Relaxed structures from a DFT study of interstitial Ni at the P core of the 30° Shockley partial in GaP (F-43m)

They can include metastable forms and reference structures, such as a clean host or a free molecule. Learned potentials proposed many of the starting structures, and made any amorphous part.

The defect in the perfect supercell (Ga288NiP288), relaxed in r2SCAN:
577
Lattice="20.0321 -18.8864 0 20.0321 18.8864 0 0 0 15.4207" pbc="T T T"
P 20.032 -16.525 0
Ga 22.258 -15.738 0
P 15.58 -13.377 0
P 22.257 -13.377 0
Ga 17.806 -12.591 0
Ga 24.483 -12.591 0
P 11.129 -10.229 0
P 17.805 -10.23 0
P 24.48 -10.23 0.002
Ga 13.355 -9.443 0
Ga 20.031 -9.443 0
Ga 26.704 -9.438 0.011
P 13.355 -7.082 0
P 20.031 -7.082 0
P 26.695 -7.079 0.01
Ga 8.904 -6.295 0
Ga 15.58 -6.296 0
Ga 22.256 -6.295 0.001
Ga 28.913 -6.279 0.007
P 8.903 -3.934 0
P 15.581 -3.935 0
P 22.257 -3.934 0.001
P 28.928 -3.921 0.01
P 35.613 -3.935 -0.001
Ga 4.452 -3.147 0
Ga 11.129 -3.147 0
Ga 17.806 -3.148 0
Ga 24.483 -3.147 0.002
Ga 31.154 -3.143 0.011
P 4.452 -0.787 0
P 11.129 -0.787 0
P 17.807 -0.787 0
P 24.483 -0.786 0.001
P 31.16 -0.783 0.002
P 37.839 -0.785 0
Ga 0.001 0.001 0
Ga 6.677 0 0
Ga 13.355 -0.001 -0.001
Ga 20.032 0 0
Ga 26.709 0.002 0.001
Ga 33.387 0.001 0
P 6.676 2.36 0
P 13.355 2.36 -0.001
P 20.033 2.361 -0.001
P 26.709 2.363 0
P 33.387 2.362 0
Ga 8.902 3.147 0
Ga 15.582 3.146 0
Ga 22.258 3.148 0
Ga 28.935 3.15 0
Ga 35.613 3.149 0
P 8.904 5.509 -0.001
P 15.583 5.507 0
P 22.259 5.509 -0.001
P 28.935 5.51 0
Ga 17.808 6.295 -0.001
Ga 24.484 6.297 0
Ga 31.161 6.296 0
P 11.112 8.633 0.029
P 17.809 8.656 0
P 24.485 8.657 -0.001
Ga 13.411 9.404 0
Ga 20.034 9.444 -0.001
Ga 26.71 9.444 0
P 13.372 11.828 0.029
P 20.033 11.805 -0.001
P 26.71 11.805 -0.001
Ga 22.259 12.592 -0.001
P 22.258 14.952 0
Ga 17.807 15.741 0
Ga 18.919 -15.738 1.927
P 18.919 -13.378 1.928
P 25.596 -13.378 1.927
Ga 14.467 -12.59 1.927
Ga 21.144 -12.591 1.928
P 14.467 -10.23 1.927
P 21.142 -10.23 1.929
P 27.809 -10.23 1.938
Ga 10.016 -9.442 1.927
Ga 16.693 -9.443 1.928
Ga 23.367 -9.443 1.93
P 10.017 -7.082 1.927
P 16.693 -7.082 1.927
P 23.364 -7.082 1.932
P 30.047 -7.081 1.927
Ga 12.242 -6.295 1.927
Ga 18.918 -6.295 1.928
Ga 25.587 -6.293 1.936
Ga 32.279 -6.28 1.947
P 5.565 -3.934 1.927
P 12.242 -3.934 1.927
P 18.919 -3.935 1.928
P 25.593 -3.932 1.932
P 32.27 -3.921 1.938
Ga 7.791 -3.147 1.927
Ga 14.468 -3.148 1.927
Ga 21.145 -3.147 1.929
Ga 27.817 -3.139 1.936
Ga 34.499 -3.147 1.928
P 1.113 -0.786 1.927
P 7.79 -0.787 1.927
P 14.468 -0.788 1.927
P 21.145 -0.787 1.928
P 27.82 -0.78 1.932
P 34.5 -0.786 1.927
Ga 3.339 0 1.927
Ga 10.016 0 1.927
Ga 16.694 -0.001 1.927
Ga 23.371 0.001 1.928
Ga 30.047 0.004 1.93
Ga 36.726 0.001 1.927
P 3.338 2.361 1.927
P 10.016 2.361 1.927
P 16.695 2.36 1.927
P 23.371 2.362 1.927
P 30.048 2.364 1.928
P 36.725 2.362 1.927
Ga 5.564 3.148 1.927
Ga 12.243 3.147 1.928
Ga 18.92 3.147 1.927
Ga 25.596 3.149 1.928
Ga 32.274 3.149 1.928
P 12.243 5.508 1.925
P 18.921 5.508 1.926
P 25.597 5.51 1.927
P 32.274 5.51 1.927
Ga 7.79 6.296 1.928
Ga 14.469 6.292 1.929
Ga 21.146 6.296 1.927
Ga 27.823 6.297 1.927
P 14.473 8.653 1.944
P 21.147 8.657 1.927
P 27.823 8.658 1.927
Ga 10.003 9.434 1.947
Ga 16.697 9.444 1.929
Ga 23.372 9.444 1.927
P 16.695 11.804 1.924
P 23.372 11.805 1.926
Ga 18.921 12.592 1.928
Ga 25.598 12.592 1.927
P 18.92 14.952 1.927
Ga 21.146 15.739 1.927
P 20.032 -16.525 3.855
Ga 22.258 -15.738 3.855
P 15.58 -13.377 3.855
P 22.257 -13.378 3.855
Ga 17.806 -12.591 3.855
Ga 24.483 -12.591 3.855
P 11.129 -10.229 3.855
P 17.805 -10.23 3.855
P 24.477 -10.23 3.859
Ga 13.355 -9.443 3.855
Ga 20.03 -9.443 3.856
Ga 26.7 -9.441 3.863
P 13.355 -7.082 3.855
P 20.029 -7.082 3.857
P 26.705 -7.08 3.86
Ga 8.904 -6.295 3.855
Ga 15.58 -6.296 3.855
Ga 22.253 -6.295 3.859
Ga 28.932 -6.293 3.857
P 8.904 -3.934 3.855
P 15.581 -3.935 3.855
P 22.256 -3.934 3.857
P 28.932 -3.93 3.86
P 35.613 -3.934 3.855
Ga 4.452 -3.147 3.855
Ga 11.129 -3.148 3.855
Ga 17.806 -3.148 3.855
Ga 24.481 -3.145 3.859
Ga 31.156 -3.139 3.863
P 4.452 -0.786 3.855
P 11.129 -0.787 3.855
P 17.807 -0.787 3.855
P 24.483 -0.785 3.857
P 31.159 -0.78 3.859
P 37.838 -0.786 3.855
Ga 0 0 3.855
Ga 6.678 0.001 3.855
Ga 13.356 -0.002 3.854
Ga 20.032 0 3.855
Ga 26.707 0.005 3.859
Ga 33.386 0.001 3.855
P 6.678 2.361 3.855
P 13.357 2.358 3.854
P 20.033 2.36 3.854
P 26.709 2.365 3.857
P 33.387 2.362 3.855
Ga 8.903 3.148 3.855
Ga 15.582 3.146 3.855
Ga 22.259 3.148 3.855
Ga 35.612 3.149 3.855
Ga 28.935 3.15 3.856
P 8.903 5.509 3.855
P 15.584 5.506 3.855
P 22.259 5.509 3.854
P 28.935 5.511 3.855
Ga 11.129 6.295 3.853
Ga 17.809 6.294 3.854
Ga 24.485 6.297 3.855
Ga 31.161 6.297 3.855
P 11.127 8.656 3.867
P 17.811 8.655 3.854
P 24.485 8.657 3.854
Ga 13.349 9.448 3.863
Ga 20.035 9.443 3.855
Ga 26.71 9.444 3.855
P 13.355 11.806 3.867
P 20.035 11.804 3.854
P 26.711 11.805 3.854
Ga 15.581 12.592 3.853
Ga 22.26 12.592 3.854
P 22.259 14.953 3.855
Ga 17.807 15.739 3.855
Ga 18.919 -15.738 5.783
P 18.918 -13.378 5.783
P 25.596 -13.377 5.783
Ga 14.467 -12.59 5.783
Ga 21.144 -12.591 5.783
P 14.467 -10.23 5.783
P 21.141 -10.23 5.784
P 27.819 -10.229 5.787
Ga 10.017 -9.442 5.782
Ga 16.692 -9.443 5.783
Ga 23.366 -9.442 5.786
Ga 30.045 -9.442 5.788
P 10.017 -7.082 5.782
P 16.692 -7.083 5.783
P 23.368 -7.082 5.785
P 30.046 -7.081 5.784
Ga 12.242 -6.295 5.782
Ga 18.917 -6.296 5.784
Ga 25.593 -6.294 5.787
Ga 32.272 -6.293 5.788
P 5.565 -3.934 5.782
P 12.242 -3.935 5.782
P 18.918 -3.935 5.783
P 25.594 -3.933 5.786
P 32.272 -3.932 5.787
Ga 7.791 -3.147 5.782
Ga 14.468 -3.149 5.782
Ga 21.144 -3.147 5.784
Ga 27.82 -3.145 5.787
Ga 34.499 -3.147 5.783
P 1.113 -0.786 5.782
P 7.791 -0.786 5.782
P 14.469 -0.789 5.782
P 21.145 -0.787 5.783
P 27.821 -0.784 5.785
P 34.499 -0.786 5.783
Ga 3.339 0.001 5.782
Ga 10.017 0 5.782
Ga 16.694 -0.001 5.782
Ga 23.37 0.001 5.784
Ga 30.046 0.005 5.786
Ga 36.725 0.001 5.782
P 3.339 2.361 5.783
P 10.017 2.361 5.782
P 16.695 2.359 5.782
P 23.371 2.362 5.783
P 30.047 2.365 5.784
P 36.725 2.361 5.783
Ga 5.565 3.148 5.783
Ga 12.243 3.146 5.781
Ga 18.921 3.147 5.782
Ga 32.274 3.149 5.783
Ga 25.596 3.151 5.784
P 12.244 5.506 5.778
P 18.922 5.508 5.781
P 25.597 5.511 5.782
P 32.274 5.51 5.783
Ga 7.79 6.297 5.783
Ga 14.47 6.294 5.781
Ga 21.147 6.296 5.782
Ga 27.823 6.298 5.783
P 14.47 8.655 5.784
P 21.148 8.656 5.782
P 27.823 8.658 5.782
Ga 16.696 9.443 5.78
Ga 23.373 9.444 5.782
P 16.697 11.804 5.778
P 23.374 11.805 5.781
Ga 18.922 12.591 5.781
Ga 25.599 12.592 5.782
P 18.92 14.952 5.782
Ga 21.146 15.739 5.782
P 20.032 -16.525 7.71
Ga 22.258 -15.738 7.71
P 15.58 -13.377 7.71
P 22.257 -13.378 7.71
Ga 17.805 -12.591 7.71
Ga 24.483 -12.59 7.71
P 11.129 -10.229 7.71
P 17.804 -10.23 7.711
P 24.481 -10.229 7.712
Ga 13.354 -9.443 7.71
Ga 20.029 -9.443 7.712
Ga 26.706 -9.442 7.713
P 13.354 -7.082 7.71
P 20.03 -7.082 7.711
P 26.707 -7.081 7.714
Ga 8.904 -6.295 7.71
Ga 15.58 -6.296 7.711
Ga 22.255 -6.295 7.712
Ga 28.933 -6.294 7.709
P 8.904 -3.934 7.71
P 15.581 -3.936 7.71
P 22.256 -3.934 7.712
P 28.934 -3.933 7.714
P 35.613 -3.934 7.71
Ga 4.452 -3.147 7.71
Ga 11.129 -3.148 7.71
Ga 17.806 -3.149 7.711
Ga 24.482 -3.146 7.713
Ga 31.159 -3.144 7.713
P 4.452 -0.786 7.71
P 11.129 -0.787 7.71
P 17.807 -0.789 7.71
P 24.483 -0.785 7.712
P 31.16 -0.784 7.712
P 37.839 -0.786 7.71
Ga 0 0.001 7.71
Ga 6.678 0 7.71
Ga 13.356 -0.003 7.709
Ga 20.032 -0.001 7.71
Ga 26.708 0.003 7.712
Ga 33.386 0.001 7.71
P 6.678 2.361 7.71
P 13.357 2.357 7.707
P 20.034 2.36 7.709
P 26.709 2.364 7.711
P 33.386 2.362 7.71
Ga 8.904 3.148 7.71
Ga 15.582 3.147 7.709
Ga 22.259 3.148 7.71
Ga 35.612 3.148 7.71
Ga 28.934 3.151 7.711
P 8.904 5.509 7.71
P 15.583 5.508 7.708
P 22.26 5.509 7.709
P 28.935 5.511 7.711
Ga 11.131 6.292 7.705
Ga 17.809 6.295 7.708
Ga 24.485 6.297 7.71
Ga 31.161 6.297 7.71
P 11.132 8.653 7.705
P 17.808 8.655 7.708
P 24.486 8.657 7.709
Ga 13.357 9.442 7.712
Ga 20.034 9.443 7.709
Ga 26.711 9.445 7.71
P 13.36 11.803 7.706
P 20.037 11.804 7.707
P 26.711 11.805 7.71
Ga 15.585 12.591 7.704
Ga 22.262 12.592 7.708
P 22.259 14.953 7.71
Ga 17.807 15.739 7.71
Ga 18.919 -15.738 9.638
P 18.918 -13.378 9.638
P 25.596 -13.378 9.638
Ga 14.467 -12.59 9.638
Ga 21.144 -12.591 9.638
P 14.467 -10.23 9.638
P 21.142 -10.23 9.638
P 27.82 -10.23 9.64
Ga 10.016 -9.442 9.638
Ga 16.692 -9.443 9.639
Ga 23.367 -9.443 9.639
P 10.016 -7.082 9.638
P 16.692 -7.082 9.638
P 23.368 -7.082 9.639
P 30.058 -7.089 9.627
Ga 12.242 -6.295 9.638
Ga 18.918 -6.295 9.639
Ga 25.593 -6.294 9.641
Ga 32.281 -6.292 9.627
P 5.565 -3.934 9.637
P 12.242 -3.935 9.638
P 18.919 -3.935 9.639
P 25.595 -3.933 9.64
P 32.273 -3.932 9.64
Ga 7.791 -3.147 9.637
Ga 14.468 -3.149 9.638
Ga 21.144 -3.147 9.639
Ga 27.82 -3.144 9.641
Ga 34.5 -3.146 9.637
P 1.113 -0.786 9.637
P 7.791 -0.787 9.637
P 14.469 -0.789 9.637
P 21.145 -0.787 9.639
P 27.821 -0.784 9.639
P 34.5 -0.786 9.637
Ga 3.339 0.001 9.637
Ga 10.017 0 9.637
Ga 16.695 -0.003 9.637
Ga 23.37 0.001 9.639
Ga 30.047 0.004 9.639
Ga 36.726 0.001 9.637
P 3.339 2.361 9.638
P 10.017 2.36 9.637
P 16.696 2.357 9.635
P 23.371 2.362 9.638
P 30.047 2.364 9.638
P 36.725 2.361 9.638
Ga 5.564 3.148 9.637
Ga 12.244 3.142 9.634
Ga 18.921 3.146 9.636
Ga 25.596 3.15 9.639
Ga 32.274 3.149 9.638
P 12.247 5.501 9.628
P 18.923 5.507 9.634
P 25.597 5.51 9.638
P 32.274 5.51 9.638
Ga 7.79 6.295 9.637
Ga 14.47 6.296 9.635
Ga 21.148 6.295 9.636
Ga 27.823 6.297 9.638
P 14.467 8.658 9.643
P 21.15 8.656 9.634
P 27.823 8.658 9.638
Ga 10.016 9.436 9.627
Ga 16.695 9.442 9.635
Ga 23.374 9.444 9.636
P 16.703 11.803 9.628
P 23.373 11.805 9.636
Ga 18.926 12.592 9.633
Ga 25.599 12.592 9.637
P 18.92 14.952 9.637
Ga 21.146 15.74 9.637
Ga 28.938 -6.297 11.538
P 11.13 8.641 11.544
P 13.37 11.809 11.544
P 20.032 -16.525 11.565
Ga 22.258 -15.739 11.565
P 15.58 -13.377 11.565
P 22.257 -13.378 11.565
Ga 17.806 -12.591 11.566
Ga 24.482 -12.591 11.565
P 11.129 -10.229 11.566
P 17.805 -10.23 11.566
P 24.48 -10.23 11.565
Ga 13.354 -9.443 11.566
Ga 20.031 -9.443 11.566
Ga 26.705 -9.442 11.566
P 13.354 -7.082 11.566
P 20.031 -7.082 11.566
P 26.709 -7.082 11.567
Ga 8.904 -6.295 11.565
Ga 15.58 -6.296 11.566
Ga 22.256 -6.295 11.567
P 8.903 -3.934 11.565
P 15.581 -3.935 11.566
P 22.257 -3.934 11.567
P 28.935 -3.934 11.567
P 35.614 -3.933 11.565
Ga 4.452 -3.147 11.565
Ga 11.129 -3.148 11.565
Ga 17.806 -3.148 11.566
Ga 24.483 -3.147 11.567
Ga 31.158 -3.143 11.566
P 4.452 -0.786 11.565
P 11.129 -0.787 11.565
P 17.807 -0.787 11.565
P 24.483 -0.786 11.566
P 31.16 -0.783 11.565
P 37.839 -0.786 11.565
Ga 0.001 0.001 11.565
Ga 6.678 0 11.565
Ga 13.356 -0.003 11.564
Ga 20.032 0 11.566
Ga 26.709 0.002 11.567
Ga 33.387 0.002 11.565
P 6.677 2.361 11.565
P 13.357 2.357 11.562
P 20.033 2.361 11.565
P 26.709 2.363 11.566
P 33.387 2.363 11.565
Ga 8.903 3.147 11.565
Ga 15.584 3.142 11.562
Ga 22.258 3.148 11.566
Ga 28.935 3.15 11.566
Ga 35.613 3.149 11.565
P 8.902 5.508 11.565
P 15.588 5.501 11.557
P 22.259 5.509 11.565
P 28.935 5.51 11.566
Ga 11.13 6.285 11.55
Ga 17.812 6.292 11.561
Ga 24.484 6.297 11.565
Ga 31.161 6.296 11.566
P 17.816 8.653 11.556
P 24.485 8.658 11.565
Ga 13.35 9.447 11.575
Ga 20.039 9.443 11.561
Ga 26.71 9.445 11.565
P 20.037 11.804 11.562
P 26.71 11.805 11.565
Ga 15.591 12.594 11.55
Ga 22.261 12.592 11.564
P 22.259 14.953 11.565
Ga 17.808 15.74 11.565
Ga 32.301 -6.255 13.447
Ga 9.988 9.404 13.447
Ga 18.92 -15.738 13.493
P 18.919 -13.377 13.493
P 25.594 -13.379 13.493
Ga 14.467 -12.59 13.493
Ga 21.145 -12.59 13.493
P 14.467 -10.23 13.493
P 21.144 -10.23 13.494
P 27.805 -10.232 13.5
Ga 10.016 -9.442 13.493
Ga 16.693 -9.443 13.493
Ga 23.369 -9.442 13.494
P 10.016 -7.082 13.493
P 16.693 -7.082 13.493
P 23.369 -7.082 13.494
P 30.014 -7.058 13.496
Ga 12.242 -6.295 13.493
Ga 18.918 -6.295 13.494
Ga 25.595 -6.294 13.495
P 5.565 -3.934 13.493
P 12.242 -3.934 13.493
P 18.919 -3.935 13.493
P 25.596 -3.933 13.495
P 32.271 -3.916 13.5
Ga 7.791 -3.147 13.493
Ga 14.468 -3.148 13.493
Ga 21.145 -3.147 13.494
Ga 27.821 -3.146 13.495
Ga 34.502 -3.144 13.494
P 1.113 -0.787 13.493
P 7.791 -0.786 13.493
P 14.468 -0.788 13.493
P 21.145 -0.787 13.493
P 27.822 -0.785 13.493
P 34.501 -0.783 13.492
Ga 3.339 0 13.493
Ga 10.016 0 13.493
Ga 16.694 -0.001 13.493
Ga 23.371 0.001 13.494
Ga 30.047 0.002 13.494
Ga 36.727 0.002 13.493
P 3.338 2.36 13.493
P 10.016 2.361 13.493
P 16.694 2.36 13.492
P 23.371 2.362 13.493
P 30.048 2.363 13.493
P 36.726 2.363 13.493
Ga 5.563 3.147 13.493
Ga 12.244 3.143 13.489
Ga 18.92 3.147 13.492
Ga 25.596 3.149 13.493
Ga 32.274 3.149 13.493
P 12.252 5.504 13.476
P 18.921 5.508 13.492
P 25.597 5.51 13.493
P 32.274 5.509 13.493
Ga 7.788 6.293 13.494
Ga 14.481 6.285 13.484
Ga 21.146 6.296 13.492
Ga 27.823 6.297 13.493
P 14.489 8.641 13.48
P 21.147 8.657 13.492
P 27.823 8.658 13.493
Ga 16.708 9.435 13.484
Ga 23.372 9.444 13.492
P 16.702 11.797 13.476
P 23.372 11.805 13.492
Ga 18.925 12.591 13.489
Ga 25.598 12.592 13.493
P 18.919 14.952 13.493
Ga 21.145 15.739 13.493
Ni 11.494 10.759 14.789
Ga 11.14 6.274 15.401
Ga 15.605 12.589 15.401
